Relaxed crystal structures

PrAl2Si2 (P-3m1), relaxed in r2SCAN:
{"group": "P-3m1", "cell": {"a": 4.218, "c": 6.92}, "sites": [["Pr", "1a", 0, 0, 0], ["Al", "2d", "1/3", "2/3", 0.3627], ["Si", "2d", "1/3", "2/3", 0.7276]]}

PrAl2Si2 (P-3m1), relaxed in PBEsol:
{"group": "P-3m1", "cell": {"a": 4.207, "c": 6.799}, "sites": [["Pr", "1a", 0, 0, 0], ["Al", "2d", "1/3", "2/3", 0.3597], ["Si", "2d", "1/3", "2/3", 0.7314]]}

Ba5Al2Si2 (Immm), no spin, relaxed in r2SCAN:
{"group": "Immm", "cell": {"a": 4.353, "b": 5.15, "c": 30.679}, "sites": [["Ba", "2a", 0, 0, 0], ["Ba", "4j", 0.5, 0, 0.1188], ["Ba", "4j", 0.5, 0, 0.2972], ["Al", "4i", 0, 0, 0.4577], ["Si", "4j", 0.5, 0, 0.4134]]}

Fe3Al2Si4 (Cmcm), relaxed in r2SCAN:
{"group": "Cmcm", "cell": {"a": 3.626, "b": 12.121, "c": 9.977}, "sites": [["Fe", "4c", 0, 0.1471, 0.25], ["Fe", "8f", 0, 0.35, 0.1258], ["Al", "8f", 0, 0.4425, 0.6097], ["Si", "4c", 0, 0.7585, 0.25], ["Si", "4c", 0, 0.9539, 0.25], ["Si", "8f", 0, 0.1809, 0.0134]]}
